Relaxed crystal structures

Ti4O3N2 (P4/mmm), relaxed in r2SCAN:
{"group": "P4/mmm", "cell": {"a": 2.907, "c": 11.479}, "sites": [["Ti", "2g", 0, 0, 0.1574], ["Ti", "2h", 0.5, 0.5, 0.3661], ["O", "1a", 0, 0, 0], ["O", "2h", 0.5, 0.5, 0.1754], ["N", "2g", 0, 0, 0.353]]}

Ti4O3N2 (C2/m), relaxed in r2SCAN:
{"group": "I2/m", "cell": {"a": 6.661, "b": 4.125, "c": 6.589, "beta": 90.12}, "sites": [["Ti", "4i", 0.2242, 0, 0.3905], ["Ti", "4i", 0.3957, 0, 0.8091], ["O", "2b", 0, 0.5, 0], ["O", "4i", 0.9023, 0, 0.3134], ["N", "4i", 0.305, 0, 0.098]]}

Ti4O3N2 (Immm), relaxed in r2SCAN:
{"group": "Immm", "cell": {"a": 2.976, "b": 4.112, "c": 14.761}, "sites": [["Ti", "4i", 0, 0, 0.4032], ["Ti", "4i", 0, 0, 0.2042], ["O", "2d", 0.5, 0, 0.5], ["O", "4j", 0.5, 0, 0.1064], ["N", "4j", 0.5, 0, 0.3044]]}

Ti4O3N2 (C2/m), relaxed in r2SCAN:
{"group": "C2/m", "cell": {"a": 5.15, "b": 8.914, "c": 23.821, "beta": 94.16}, "sites": [["Ti", "2a", 0, 0, 0], ["Ti", "4i", 0.6804, 0, 0.0992], ["Ti", "8j", 0.7097, 0.3237, 0.0992], ["Ti", "4i", 0.4174, 0, 0.1999], ["Ti", "8j", 0.3916, 0.3247, 0.1998], ["Ti", "4i", 0.1016, 0, 0.303], ["Ti", "4i", 0.7784, 0, 0.3976], ["Ti", "8j", 0.8099, 0.3225, 0.397], ["Ti", "2d", 0.5, 0, 0.5], ["Ti", "4h", 0.5, 0.3303, 0.5], ["O", "4i", 0.3324, 0, 0.0514], ["O", "8j", 0.3597, 0.3423, 0.0514], ["N", "4i", 0.05, 0, 0.1491], ["N", "8j", 0.0502, 0.3334, 0.1498], ["O", "4i", 0.7695, 0, 0.2467], ["O", "8j", 0.7391, 0.3434, 0.2468], ["O", "4i", 0.4376, 0, 0.3495], ["O", "8j", 0.4556, 0.3403, 0.3493], ["N", "4i", 0.1472, 0, 0.4469], ["N", "8j", 0.1506, 0.3339, 0.4494]]}

Ti4O3N2 (P3), relaxed in r2SCAN:
{"group": "P3", "cell": {"a": 5.125, "c": 11.908}, "sites": [["N", "1a", 0, 0, -0.0093], ["N", "1b", "1/3", "2/3", -0.0047], ["N", "1c", "2/3", "1/3", 1], ["Ti", "3d", 0.6819, -0.0018, 0.1035], ["N", "3d", 0.3405, -0.0035, 0.2021], ["Ti", "1b", "1/3", "2/3", 0.2989], ["Ti", "1c", "2/3", "1/3", 0.2913], ["O", "3d", 0.3524, 0.3299, 0.4063], ["Ti", "1c", "2/3", "1/3", 0.5199], ["Ti", "1a", 0, 0, 0.4742], ["O", "3d", 0.313, 0.0033, 0.5946], ["Ti", "1a", 0, 0, 0.7031], ["Ti", "1b", "1/3", "2/3", 0.6826], ["O", "3d", 0.6572, 0.9962, 0.794], ["Ti", "3d", 0.3423, 0.0082, 0.8971]]}

Ti4O3N2 (Pmmm), relaxed in r2SCAN:
{"group": "Pmmm", "cell": {"a": 2.977, "b": 4.122, "c": 14.696}, "sites": [["Ti", "1a", 0, 0, 0], ["Ti", "2t", 0.5, 0.5, 0.1003], ["Ti", "2t", 0.5, 0.5, 0.2938], ["Ti", "2q", 0, 0, 0.4013], ["Ti", "1h", 0.5, 0.5, 0.5], ["N", "1e", 0, 0.5, 0], ["O", "2s", 0.5, 0, 0.0939], ["O", "2r", 0, 0.5, 0.1981], ["O", "2s", 0.5, 0, 0.3037], ["N", "2r", 0, 0.5, 0.3951], ["N", "1d", 0.5, 0, 0.5]]}

Ti4O3N2 (Pmmm), relaxed in r2SCAN:
{"group": "Pmmm", "cell": {"a": 14.756, "b": 8.831, "c": 4.126}, "sites": [["Ti", "1a", 0, 0, 0], ["Ti", "4y", 0.1954, 0.3263, 0], ["Ti", "4y", 0.4012, 0.3384, 0], ["Ti", "4z", 0.0982, 0.1661, 0.5], ["Ti", "4z", 0.2973, 0.1614, 0.5], ["Ti", "2p", 0.5, 0.155, 0.5], ["Ti", "2l", 0.0973, 0.5, 0.5], ["Ti", "2l", 0.2961, 0.5, 0.5], ["Ti", "1h", 0.5, 0.5, 0.5], ["O", "4y", 0.098, 0.164, 0], ["O", "4y", 0.2995, 0.1754, 0], ["O", "2o", 0.5, 0.1728, 0], ["O", "2k", 0.1029, 0.5, 0], ["O", "2j", 0.1978, 0, 0.5], ["O", "2j", 0.3977, 0, 0.5], ["O", "2n", 0, 0.3313, 0.5], ["N", "2k", 0.2943, 0.5, 0], ["N", "1f", 0.5, 0.5, 0], ["N", "1c", 0, 0, 0.5], ["N", "4z", 0.1972, 0.3305, 0.5], ["N", "4z", 0.3989, 0.3266, 0.5]]}

Ti4O3N2 (C2/m), relaxed in r2SCAN:
{"group": "C2/m", "cell": {"a": 9.778, "b": 2.906, "c": 12.36, "beta": 93.47}, "sites": [["Ti", "2a", 0, 0, 0], ["Ti", "2c", 0, 0, 0.5], ["Ti", "4i", 0.2597, 0, 0.4016], ["Ti", "4i", 0.2662, 0, 0.1059], ["Ti", "4i", 0.4805, 0, 0.7278], ["O", "4i", 0.083, 0, 0.8493], ["O", "4i", 0.102, 0, 0.6488], ["O", "4i", 0.1658, 0, 0.2479], ["N", "4i", 0.3582, 0, 0.9541], ["N", "4i", 0.3739, 0, 0.5602]]}

Ti4O3N2 (C2), relaxed in r2SCAN:
{"group": "C2", "cell": {"a": 5.152, "b": 8.916, "c": 23.817, "beta": 94.15}, "sites": [["Ti", "2a", 0, 0.3333, 0], ["Ti", "4c", 0.6822, 0.3283, 0.0993], ["Ti", "4c", 0.7164, 0.6601, 0.0994], ["Ti", "4c", 0.7011, 0.0113, 0.0994], ["Ti", "4c", 0.414, 0.0049, 0.1995], ["Ti", "4c", 0.4005, 0.3238, 0.1994], ["Ti", "4c", 0.3854, 0.6712, 0.1994], ["Ti", "4c", 0.1017, -0.0001, 0.303], ["Ti", "4c", 0.7782, -0.0002, 0.3976], ["Ti", "4c", 0.8101, 0.3226, 0.397], ["Ti", "4c", 0.8097, 0.6773, 0.3971], ["Ti", "2b", 0.5, -0.0002, 0.5], ["Ti", "2b", 0.5, 0.3303, 0.5], ["Ti", "2b", 0.5, 0.6697, 0.5], ["O", "4c", 0.3308, 0.3342, 0.0512], ["O", "4c", 0.3618, 0.6757, 0.0512], ["O", "4c", 0.3589, 0.9898, 0.0511], ["N", "4c", 0.0502, -0.0001, 0.1501], ["N", "4c", 0.0497, 0.3334, 0.1486], ["N", "4c", 0.0501, 0.6666, 0.1499], ["O", "4c", 0.7697, -0.0009, 0.2466], ["O", "4c", 0.74, 0.3438, 0.2467], ["O", "4c", 0.7373, 0.6569, 0.2467], ["O", "4c", 0.4374, 0.0001, 0.3495], ["O", "4c", 0.456, 0.3403, 0.3494], ["O", "4c", 0.4555, 0.6594, 0.3494], ["N", "4c", 0.1473, -0.0001, 0.4469], ["N", "4c", 0.1507, 0.3338, 0.4494], ["N", "4c", 0.1506, 0.666, 0.4493]]}

Ti4O3N2 (Immm), relaxed in r2SCAN:
{"group": "Immm", "cell": {"a": 3.067, "b": 4.083, "c": 15.087}, "sites": [["Ti", "4i", 0, 0, 0.4123], ["Ti", "4i", 0, 0, 0.1872], ["O", "2d", 0.5, 0, 0.5], ["N", "4j", 0.5, 0, 0.1125], ["O", "4j", 0.5, 0, 0.3012]]}

Ti4O3N2 (Pmmn), relaxed in r2SCAN:
{"group": "Pmmn", "origin": 2, "cell": {"a": 2.979, "b": 4.108, "c": 14.81}, "sites": [["Ti", "2a", 0.25, 0.25, 0.0564], ["Ti", "2a", 0.25, 0.25, 0.2438], ["Ti", "2a", 0.25, 0.25, 0.4483], ["Ti", "2a", 0.25, 0.25, 0.6495], ["O", "2b", 0.25, 0.75, 0.851], ["O", "2b", 0.25, 0.75, 0.0404], ["O", "2b", 0.25, 0.75, 0.2537], ["N", "2b", 0.25, 0.75, 0.4498], ["N", "2b", 0.25, 0.75, 0.655]]}

Ti4O3N2 (C2/m), relaxed in r2SCAN:
{"group": "C2/m", "cell": {"a": 8.272, "b": 8.306, "c": 10.597, "beta": 101.26}, "sites": [["Ti", "2a", 0, 0, 0], ["Ti", "2b", 0, 0.5, 0], ["Ti", "4e", 0.25, 0.25, 0], ["Ti", "4i", 0.0892, 0, 0.388], ["Ti", "4i", 0.3955, 0, 0.6145], ["Ti", "8j", 0.0499, 0.2497, 0.1987], ["Ti", "8j", 0.1508, 0.2409, 0.6026], ["O", "4i", 0.0497, 0, 0.1944], ["O", "4i", 0.2501, 0, 0.9994], ["O", "4i", 0.3536, 0, 0.4102], ["O", "4i", 0.4522, 0, 0.805], ["O", "8j", 0.2005, 0.2516, 0.8022], ["N", "4g", 0, 0.2497, 0], ["N", "4i", 0.1494, 0, 0.5964], ["N", "8j", 0.0999, 0.2501, 0.3997]]}

Ti3O3N (Pm-3m), relaxed in r2SCAN:
{"group": "Pm-3m", "cell": {"a": 4.112}, "sites": [["Ti", "3d", 0.5, 0, 0], ["O", "3c", 0, 0.5, 0.5], ["N", "1a", 0, 0, 0]]}

Ti4O3N2 (P4/nmm), relaxed in r2SCAN:
{"group": "P4/nmm", "origin": 1, "cell": {"a": 5.857, "c": 20.72}, "sites": [["Ti", "4d", 0.25, 0.25, 0], ["Ti", "4f", 0, 0, 0.0985], ["Ti", "8j", 0.2502, 0.7502, 0.199], ["Ti", "4f", 0, 0, 0.2963], ["Ti", "8j", 0.2416, 0.7416, 0.3959], ["Ti", "2b", 0, 0, 0.5], ["Ti", "2c", 0, 0.5, 0.4993], ["O", "2c", 0, 0.5, 0], ["O", "8j", 0.2499, 0.7499, 0.0992], ["O", "2c", 0, 0.5, 0.1984], ["O", "2c", 0, 0.5, 0.8019], ["O", "8j", 0.2511, 0.7511, 0.2967], ["O", "2c", 0, 0.5, 0.6008], ["N", "2a", 0, 0, 0], ["N", "4f", 0, 0, 0.1974], ["N", "4f", 0, 0, 0.3977], ["N", "2c", 0, 0.5, 0.3968], ["N", "4e", 0.25, 0.25, 0.5]]}
